Relaxed structures from a DFT study of S on Si's site at the coherent twin boundary on (111) in SiC (F-43m)

They can include metastable forms and reference structures, such as a clean host or a free molecule. Learned potentials proposed many of the starting structures, and made any amorphous part.

A guest at one site (C168SSi167), relaxed in r2SCAN:
336
Lattice="9.2414 -5.3355 0 0 10.671 0 0 0 35.2273" pbc="T T T"
C 7.697 -2.672 1.879
C 3.076 -0.004 1.879
C 6.157 -0.004 1.879
C 9.237 -0.004 1.879
C 1.536 2.664 1.879
C 4.616 2.664 1.879
C 7.697 2.664 1.879
C 3.076 5.331 1.879
C 6.157 5.331 1.879
C 9.237 5.331 1.879
C 1.536 7.999 1.879
C 4.616 7.999 1.879
Si 9.237 -3.561 2.507
Si 4.616 -0.894 2.507
Si 7.696 -0.894 2.507
Si 3.076 1.774 2.507
Si 6.156 1.774 2.507
Si 9.237 1.774 2.507
Si 1.535 4.442 2.507
Si 4.616 4.442 2.507
Si 7.697 4.442 2.507
Si 3.076 7.11 2.507
Si 6.156 7.11 2.507
Si 1.536 9.777 2.507
C 9.235 -3.563 4.395
C 4.614 -0.896 4.394
C 7.694 -0.895 4.395
C 3.074 1.773 4.394
C 6.154 1.773 4.394
C 9.234 1.773 4.395
C 1.533 4.441 4.394
C 4.614 4.441 4.394
C 7.694 4.441 4.394
C 3.073 7.108 4.395
C 6.154 7.108 4.395
C 1.533 9.776 4.395
Si 6.154 -1.785 5.023
Si 9.234 -1.784 5.023
Si 1.533 0.883 5.022
Si 4.614 0.883 5.022
Si 7.694 0.883 5.023
Si 3.073 3.552 5.022
Si 6.154 3.551 5.022
Si 9.234 3.551 5.022
Si 1.533 6.219 5.023
Si 4.613 6.219 5.023
Si 7.694 6.219 5.022
Si 3.073 8.886 5.023
C 6.151 -1.786 6.911
C 9.232 -1.786 6.91
C 1.531 0.882 6.909
C 4.611 0.881 6.907
C 7.693 0.881 6.909
C 6.151 3.55 6.908
C 9.232 3.55 6.909
C 3.07 3.551 6.907
C 1.53 6.218 6.911
C 4.611 6.219 6.909
C 7.692 6.218 6.909
C 3.071 8.885 6.91
Si 7.692 -2.675 7.543
Si 3.071 -0.007 7.541
Si 6.152 -0.007 7.542
Si 9.232 -0.008 7.544
Si 1.53 2.661 7.541
Si 4.609 2.659 7.538
Si 7.691 2.66 7.541
Si 3.071 5.329 7.542
Si 6.151 5.328 7.541
Si 9.231 5.328 7.541
Si 1.53 7.996 7.543
Si 4.61 7.997 7.544
C 7.69 -2.678 9.437
C 3.068 -0.008 9.435
C 6.15 -0.008 9.434
C 9.231 -0.011 9.439
C 1.529 2.659 9.435
C 4.605 2.657 9.426
C 7.688 2.658 9.432
C 3.069 5.328 9.434
C 6.147 5.327 9.432
C 9.229 5.327 9.434
C 1.527 7.996 9.437
C 4.607 7.997 9.439
Si 6.15 -1.786 10.062
Si 9.231 -1.79 10.064
Si 1.528 0.881 10.056
Si 4.61 0.881 10.058
Si 7.69 0.881 10.062
Si 3.07 3.549 10.058
Si 6.144 3.545 10.056
Si 9.224 3.549 10.061
Si 1.53 6.216 10.062
Si 4.61 6.216 10.062
Si 7.687 6.212 10.061
Si 3.066 8.887 10.064
C 6.151 -1.787 11.948
C 4.61 0.879 11.944
C 7.692 0.879 11.949
C 6.14 3.543 11.926
C 9.222 3.55 11.947
C 3.068 3.55 11.944
C 1.53 6.217 11.948
C 4.609 6.219 11.949
C 7.686 6.209 11.947
C 9.234 -1.794 11.961
C 1.529 0.881 11.951
C 3.065 8.891 11.961
Si 9.221 -3.584 12.553
Si 4.615 -0.893 12.58
Si 7.692 -0.899 12.577
Si 3.08 1.777 12.573
Si 6.15 1.774 12.576
Si 9.23 1.774 12.577
Si 1.536 4.44 12.58
Si 4.612 4.436 12.576
Si 7.674 4.429 12.604
Si 3.069 7.108 12.577
Si 6.153 7.104 12.577
Si 1.508 9.775 12.553
C 7.608 4.391 14.425
C 1.585 -0.884 14.469
C 4.632 -0.897 14.466
C 7.711 -0.908 14.464
C 0.028 1.812 14.469
C 3.097 1.786 14.456
C 6.156 1.752 14.463
C 9.229 1.774 14.463
C 1.541 4.457 14.466
C 4.597 4.453 14.463
C 3.07 7.13 14.464
C 6.153 7.103 14.463
Si 7.67 -2.68 15.096
Si 3.123 0.026 15.109
Si 6.168 -0.009 15.09
Si 9.24 -0.002 15.091
Si 1.586 2.689 15.109
Si 4.635 2.674 15.083
Si 7.685 2.691 15.069
Si 3.078 5.344 15.09
Si 6.175 5.308 15.069
Si 1.516 7.98 15.096
Si 4.62 8.001 15.091
S 0.434 0.249 15.269
C 4.627 -2.667 16.978
C 7.71 -2.67 16.975
C 0.036 0.019 17.012
C 3.108 0.001 16.99
C 6.173 -0.002 16.978
C 1.557 2.688 16.99
C 4.63 2.672 16.977
C 7.703 2.667 16.969
C 0.005 5.338 16.978
C 3.086 5.345 16.978
C 6.162 5.335 16.969
C 1.544 8.01 16.975
Si 3.095 -1.775 17.609
Si 6.165 -1.776 17.606
Si 1.594 0.919 17.617
Si 4.643 0.895 17.612
Si 7.708 0.892 17.6
Si 9.235 3.532 17.594
Si 0.011 3.565 17.609
Si 3.098 3.571 17.612
Si 6.171 3.561 17.601
Si 1.546 6.224 17.606
Si 4.628 6.227 17.6
Si 7.678 6.229 17.594
C 7.722 -4.445 19.48
C 3.091 -1.775 19.493
C 6.173 -1.775 19.491
C 1.563 0.901 19.502
C 4.636 0.896 19.498
C 7.713 0.895 19.491
C 0.01 3.562 19.493
C 3.095 3.565 19.498
C 6.172 3.562 19.492
C 1.551 6.231 19.491
C 4.633 6.229 19.491
C 0.012 8.907 19.48
Si 6.174 -3.553 20.116
Si 1.555 -0.881 20.118
Si 4.632 -0.884 20.12
Si 7.712 -0.883 20.12
Si 0.016 1.785 20.118
Si 3.1 1.788 20.13
Si 6.174 1.785 20.123
Si 1.552 4.451 20.12
Si 4.634 4.452 20.123
Si 7.711 4.45 20.115
Si 0.011 7.121 20.116
Si 3.092 7.118 20.12
C 6.174 -3.554 22.004
C 1.55 -0.885 22.006
C 4.631 -0.886 22.008
C 7.711 -0.884 22.007
C 0.01 1.783 22.006
C 3.094 1.785 22.014
C 6.172 1.783 22.01
C 1.55 4.451 22.008
C 4.632 4.451 22.01
C 7.712 4.451 22.004
C 0.01 7.121 22.004
C 3.091 7.117 22.007
Si 4.631 -2.665 22.633
Si 7.712 -2.663 22.634
Si 0.01 0.004 22.634
Si 3.091 0.004 22.636
Si 6.171 0.004 22.636
Si 1.55 2.672 22.636
Si 4.633 2.673 22.639
Si 7.711 2.673 22.635
Si 0.009 5.341 22.633
Si 3.091 5.339 22.636
Si 6.172 5.339 22.635
Si 1.551 8.008 22.634
C 4.63 -2.665 24.52
C 7.709 -2.665 24.521
C 0.008 0.003 24.521
C 3.089 0.003 24.522
C 6.169 0.003 24.522
C 1.548 2.671 24.522
C 4.63 2.671 24.524
C 7.71 2.672 24.521
C 0.008 5.34 24.52
C 3.088 5.338 24.522
C 6.17 5.339 24.521
C 1.548 8.006 24.521
Si 7.709 -4.443 25.154
Si 3.089 -1.776 25.154
Si 6.169 -1.776 25.154
Si 1.548 0.892 25.154
Si 4.628 0.892 25.155
Si 7.709 0.893 25.154
Si 0.007 3.56 25.154
Si 3.088 3.56 25.155
Si 6.169 3.56 25.155
Si 1.548 6.228 25.154
Si 4.629 6.227 25.154
Si 0.008 8.896 25.154
C 7.707 -4.444 27.047
C 3.086 -1.777 27.046
C 6.166 -1.777 27.047
C 1.546 0.891 27.047
C 4.626 0.891 27.047
C 7.707 0.891 27.047
C 0.005 3.559 27.046
C 3.086 3.559 27.047
C 6.167 3.559 27.047
C 1.546 6.226 27.047
C 4.626 6.226 27.047
C 0.006 8.894 27.047
Si 4.626 -2.666 27.673
Si 7.706 -2.666 27.673
Si 0.005 0.001 27.673
Si 3.086 0.001 27.673
Si 6.166 0.001 27.673
Si 1.545 2.669 27.673
Si 4.626 2.669 27.673
Si 7.707 2.669 27.673
Si 0.005 5.337 27.673
Si 3.086 5.337 27.673
Si 6.166 5.337 27.673
Si 1.546 8.005 27.673
C 4.624 -2.668 29.56
C 7.704 -2.667 29.56
C 0.003 0 29.56
C 3.084 0 29.56
C 6.164 0 29.56
C 1.543 2.668 29.56
C 4.624 2.668 29.56
C 7.704 2.668 29.56
C 0.003 5.336 29.56
C 3.084 5.336 29.56
C 6.164 5.336 29.56
C 1.543 8.003 29.56
Si 6.164 -3.557 30.189
Si 1.543 -0.889 30.189
Si 4.623 -0.889 30.188
Si 7.704 -0.889 30.188
Si 0.003 1.779 30.189
Si 3.083 1.778 30.188
Si 6.164 1.778 30.189
Si 1.543 4.446 30.188
Si 4.623 4.446 30.189
Si 7.704 4.446 30.189
Si 0.003 7.114 30.189
Si 3.083 7.114 30.188
C 6.162 -3.558 32.076
C 1.541 -0.89 32.076
C 4.621 -0.89 32.076
C 7.702 -0.89 32.076
C 0.001 1.777 32.076
C 3.081 1.777 32.076
C 6.162 1.777 32.076
C 1.541 4.445 32.076
C 4.621 4.445 32.076
C 7.702 4.445 32.076
C 0.001 7.113 32.076
C 3.081 7.113 32.076
Si 6.161 -1.78 32.704
Si 1.54 0.888 32.704
Si 4.621 0.888 32.704
Si 7.701 0.888 32.704
Si 0 3.556 32.704
Si 3.081 3.556 32.704
Si 6.161 3.556 32.704
Si 1.54 6.223 32.704
Si 4.621 6.223 32.704
Si 7.701 6.223 32.704
Si 0 8.891 32.704
Si 3.081 8.891 32.704
C 6.159 -1.781 34.591
C 9.24 -1.781 34.591
C 1.538 0.887 34.591
C 4.619 0.887 34.591
C 7.699 0.887 34.591
C 3.079 3.554 34.591
C 6.159 3.554 34.591
C 9.24 3.554 34.591
C 1.538 6.222 34.591
C 4.619 6.222 34.591
C 7.699 6.222 34.591
C 3.079 8.89 34.591
Si 7.699 -2.671 35.219
Si 3.078 -0.003 35.219
Si 6.159 -0.003 35.219
Si 9.239 -0.003 35.219
Si 1.538 2.665 35.219
Si 4.618 2.665 35.219
Si 7.699 2.665 35.219
Si 3.078 5.333 35.219
Si 6.159 5.333 35.219
Si 9.239 5.333 35.219
Si 1.538 8 35.219
Si 4.618 8 35.219

A guest at one site (C168SSi167), relaxed in r2SCAN:
336
Lattice="9.2414 -5.3355 0 0 10.671 0 0 0 35.2273" pbc="T T T"
C 4.621 -2.669 1.876
C 7.702 -2.669 1.876
C 0.001 -0.001 1.876
C 3.081 -0.001 1.876
C 6.162 -0.001 1.875
C 1.541 2.666 1.876
C 4.621 2.666 1.876
C 7.702 2.666 1.876
C 0.001 5.334 1.876
C 3.081 5.334 1.875
C 6.162 5.334 1.876
C 1.541 8.002 1.876
Si 6.161 -3.558 2.501
Si 1.541 -0.891 2.501
Si 4.621 -0.891 2.501
Si 7.702 -0.891 2.501
Si 0.001 1.777 2.501
Si 3.081 1.777 2.501
Si 6.162 1.777 2.501
Si 1.541 4.445 2.501
Si 4.621 4.445 2.501
Si 7.702 4.445 2.501
Si 0.001 7.113 2.501
Si 3.081 7.113 2.501
C 6.161 -3.558 4.389
C 1.541 -0.891 4.389
C 4.621 -0.89 4.388
C 7.702 -0.891 4.388
C 0.001 1.777 4.389
C 3.081 1.777 4.389
C 6.162 1.777 4.388
C 1.541 4.445 4.388
C 4.621 4.445 4.388
C 7.702 4.445 4.389
C 0.001 7.112 4.389
C 3.081 7.113 4.388
Si 7.702 -4.447 5.014
Si 3.082 -1.78 5.013
Si 6.161 -1.779 5.014
Si 1.541 0.888 5.014
Si 4.622 0.888 5.014
Si 7.701 0.888 5.014
Si 0.001 3.556 5.013
Si 3.081 3.556 5.014
Si 6.161 3.556 5.013
Si 1.541 6.223 5.014
Si 4.621 6.223 5.014
Si 0.001 8.891 5.014
C 7.701 -4.447 6.901
C 3.082 -1.78 6.9
C 6.161 -1.779 6.9
C 1.541 0.888 6.901
C 4.622 0.888 6.9
C 7.701 0.888 6.9
C 0.001 3.557 6.9
C 3.081 3.557 6.9
C 6.16 3.555 6.9
C 1.542 6.223 6.9
C 4.621 6.223 6.9
C 0.001 8.891 6.901
Si 4.623 -2.67 7.531
Si 7.702 -2.667 7.53
Si 0.001 -0.001 7.53
Si 3.083 -0.002 7.53
Si 6.162 -0.001 7.534
Si 1.541 2.668 7.53
Si 4.62 2.666 7.531
Si 7.7 2.665 7.53
Si 0.001 5.336 7.531
Si 3.081 5.334 7.533
Si 6.16 5.334 7.53
Si 1.542 8.001 7.53
C 4.625 -2.671 9.423
C 7.702 -2.665 9.421
C 0.001 -0.001 9.423
C 3.084 -0.003 9.421
C 6.162 -0.001 9.428
C 1.541 2.67 9.421
C 4.618 2.665 9.423
C 7.699 2.665 9.421
C 0.001 5.338 9.423
C 3.081 5.334 9.428
C 6.158 5.333 9.421
C 1.544 8 9.421
Si 7.696 -4.444 10.038
Si 3.086 -1.782 10.043
Si 1.546 0.891 10.038
Si 0.001 3.561 10.043
Si 6.157 3.553 10.043
Si 0.001 8.885 10.038
Si 6.162 -1.78 10.053
Si 4.621 0.888 10.053
Si 7.702 0.888 10.053
Si 3.081 3.556 10.053
Si 1.541 6.224 10.053
Si 4.621 6.224 10.053
C 7.69 -4.441 11.922
C 3.085 -1.782 11.927
C 6.16 -1.778 11.944
C 1.553 0.895 11.922
C 4.623 0.889 11.944
C 7.702 0.886 11.944
C 0.001 3.561 11.927
C 3.083 3.557 11.944
C 6.157 3.553 11.927
C 1.541 6.221 11.944
C 4.619 6.225 11.944
C 0.001 8.878 11.922
Si 1.536 -0.888 12.519
Si 0.001 1.772 12.519
Si 7.706 4.448 12.519
Si 6.158 -3.556 12.566
Si 4.618 -0.889 12.568
Si 7.702 -0.894 12.568
Si 3.085 1.78 12.566
Si 6.165 1.78 12.568
Si 1.541 4.441 12.568
Si 4.625 4.447 12.568
Si 0.001 7.108 12.566
Si 3.078 7.115 12.568
C 1.559 -0.901 14.418
C 0.001 1.798 14.418
C 7.684 4.435 14.418
C 6.162 -3.559 14.463
C 4.608 -0.888 14.46
C 7.707 -0.903 14.46
C 3.08 1.777 14.463
C 6.17 1.788 14.46
C 1.536 4.432 14.46
C 4.635 4.447 14.46
C 0.001 7.114 14.463
C 3.073 7.123 14.46
S 0.001 -0.001 14.565
Si 4.615 -2.665 15.101
Si 7.683 -2.671 15.123
Si 3.088 0.016 15.123
Si 6.162 -0.001 15.097
Si 1.559 2.664 15.123
Si 4.628 2.67 15.101
Si 7.713 2.652 15.123
Si 0.001 5.327 15.101
Si 3.081 5.334 15.096
Si 6.154 5.352 15.123
Si 1.529 7.987 15.123
C 4.619 -2.668 16.983
C 7.701 -2.675 16.991
C 3.076 0.002 16.991
C 6.161 -0.001 16.981
C 1.542 2.66 16.991
C 4.624 2.668 16.983
C 7.707 2.669 16.991
C 0.001 5.332 16.983
C 3.081 5.334 16.981
C 6.166 5.338 16.991
C 1.535 8.004 16.991
C 0 -0.001 17.096
Si 7.732 -4.465 17.626
Si 3.076 -1.777 17.615
Si 6.161 -1.783 17.618
Si 1.51 0.871 17.626
Si 4.619 0.89 17.618
Si 7.704 0.889 17.618
Si 0.001 3.55 17.615
Si 3.081 3.553 17.618
Si 6.167 3.559 17.615
Si 1.538 6.225 17.618
Si 4.624 6.225 17.618
Si 0 8.926 17.626
C 7.689 -4.44 19.521
C 3.079 -1.778 19.501
C 6.159 -1.779 19.502
C 1.554 0.896 19.521
C 4.623 0.89 19.502
C 7.702 0.885 19.502
C 0.001 3.553 19.501
C 3.084 3.557 19.502
C 6.164 3.557 19.501
C 1.54 6.221 19.502
C 4.619 6.225 19.502
C 0.001 8.876 19.521
Si 6.16 -3.557 20.137
Si 1.536 -0.888 20.134
Si 4.619 -0.889 20.129
Si 7.702 -0.893 20.129
Si 0.001 1.772 20.134
Si 3.083 1.778 20.137
Si 6.164 1.778 20.129
Si 1.541 4.443 20.129
Si 4.623 4.446 20.129
Si 7.706 4.448 20.134
Si 0.001 7.11 20.137
Si 3.079 7.114 20.129
C 6.156 -3.555 22.024
C 1.541 -0.891 22.022
C 4.62 -0.89 22.016
C 7.701 -0.892 22.016
C 0.001 1.778 22.022
C 3.086 1.78 22.024
C 6.163 1.778 22.016
C 1.541 4.443 22.016
C 4.623 4.446 22.016
C 7.701 4.445 22.022
C 0.001 7.107 22.024
C 3.079 7.113 22.016
Si 4.619 -2.668 22.646
Si 7.7 -2.67 22.645
Si 0.001 -0.001 22.645
Si 3.081 0 22.645
Si 6.161 -0.001 22.642
Si 1.542 2.666 22.645
Si 4.624 2.668 22.646
Si 7.703 2.666 22.645
Si 0.001 5.331 22.646
Si 3.081 5.334 22.642
Si 6.162 5.336 22.645
Si 1.539 8.001 22.645
C 4.619 -2.668 24.532
C 7.701 -2.669 24.532
C 0.001 -0.001 24.532
C 3.081 -0.001 24.532
C 6.161 -0.001 24.529
C 1.541 2.667 24.532
C 4.623 2.668 24.532
C 7.702 2.666 24.532
C 0.001 5.332 24.532
C 3.081 5.334 24.529
C 6.161 5.335 24.532
C 1.541 8.001 24.532
Si 7.702 -4.448 25.162
Si 3.08 -1.779 25.162
Si 6.161 -1.78 25.161
Si 1.541 0.888 25.162
Si 4.622 0.888 25.161
Si 7.702 0.887 25.161
Si 0.001 3.555 25.162
Si 3.082 3.556 25.161
Si 6.162 3.556 25.162
Si 1.541 6.223 25.161
Si 4.621 6.224 25.161
Si 0.001 8.891 25.162
C 3.081 -1.78 27.054
C 6.161 -1.78 27.054
C 1.541 0.888 27.054
C 4.622 0.888 27.054
C 7.702 0.888 27.054
C 0.001 3.555 27.054
C 3.081 3.556 27.054
C 6.162 3.556 27.054
C 1.541 6.223 27.054
C 4.621 6.224 27.054
C 7.702 6.223 27.054
C 0.001 8.891 27.054
Si 4.621 -2.669 27.677
Si 7.702 -2.669 27.678
Si 0.001 -0.001 27.678
Si 3.081 -0.001 27.678
Si 6.162 -0.001 27.678
Si 1.541 2.666 27.678
Si 4.622 2.667 27.677
Si 7.702 2.666 27.678
Si 0.001 5.334 27.677
Si 3.081 5.334 27.678
Si 6.161 5.334 27.678
Si 1.541 8.002 27.678
C 7.702 -2.669 29.564
C 3.081 -0.001 29.564
C 6.162 -0.001 29.564
C 1.541 2.666 29.564
C 4.621 2.666 29.564
C 7.702 2.666 29.564
C 0.001 5.334 29.564
C 3.081 5.334 29.564
C 6.161 5.334 29.564
C 1.541 8.002 29.564
C 4.621 8.002 29.564
C 0.001 10.67 29.564
Si 6.161 -3.558 30.19
Si 1.541 -0.891 30.19
Si 4.621 -0.891 30.19
Si 7.702 -0.891 30.19
Si 0.001 1.777 30.19
Si 3.081 1.777 30.19
Si 6.162 1.777 30.19
Si 1.541 4.445 30.19
Si 4.621 4.445 30.19
Si 7.702 4.445 30.19
Si 0.001 7.113 30.19
Si 3.081 7.113 30.19
C 6.162 -3.558 32.077
C 1.541 -0.891 32.077
C 4.621 -0.891 32.077
C 7.702 -0.891 32.077
C 0.001 1.777 32.077
C 3.081 1.777 32.077
C 6.162 1.777 32.077
C 1.541 4.445 32.077
C 4.621 4.445 32.077
C 7.702 4.445 32.077
C 0.001 7.113 32.077
C 3.081 7.113 32.077
Si 7.702 -4.448 32.703
Si 3.081 -1.78 32.703
Si 6.162 -1.78 32.703
Si 1.541 0.888 32.703
Si 4.621 0.888 32.703
Si 7.702 0.888 32.703
Si 0.001 3.556 32.703
Si 3.081 3.556 32.703
Si 6.162 3.556 32.703
Si 1.541 6.223 32.703
Si 4.621 6.223 32.703
Si 0.001 8.891 32.703
C 7.702 -4.448 34.59
C 3.081 -1.78 34.59
C 6.162 -1.78 34.59
C 1.541 0.888 34.59
C 4.621 0.888 34.59
C 7.702 0.888 34.59
C 0.001 3.556 34.59
C 3.081 3.556 34.59
C 6.162 3.556 34.59
C 1.541 6.223 34.59
C 4.621 6.223 34.59
C 0.001 8.891 34.59
Si 4.621 -2.669 35.216
Si 7.702 -2.669 35.216
Si 0.001 -0.001 35.216
Si 3.081 -0.001 35.216
Si 6.162 -0.001 35.216
Si 1.541 2.666 35.216
Si 4.621 2.666 35.216
Si 7.702 2.666 35.216
Si 0.001 5.334 35.216
Si 3.081 5.334 35.216
Si 6.162 5.334 35.216
Si 1.541 8.002 35.216
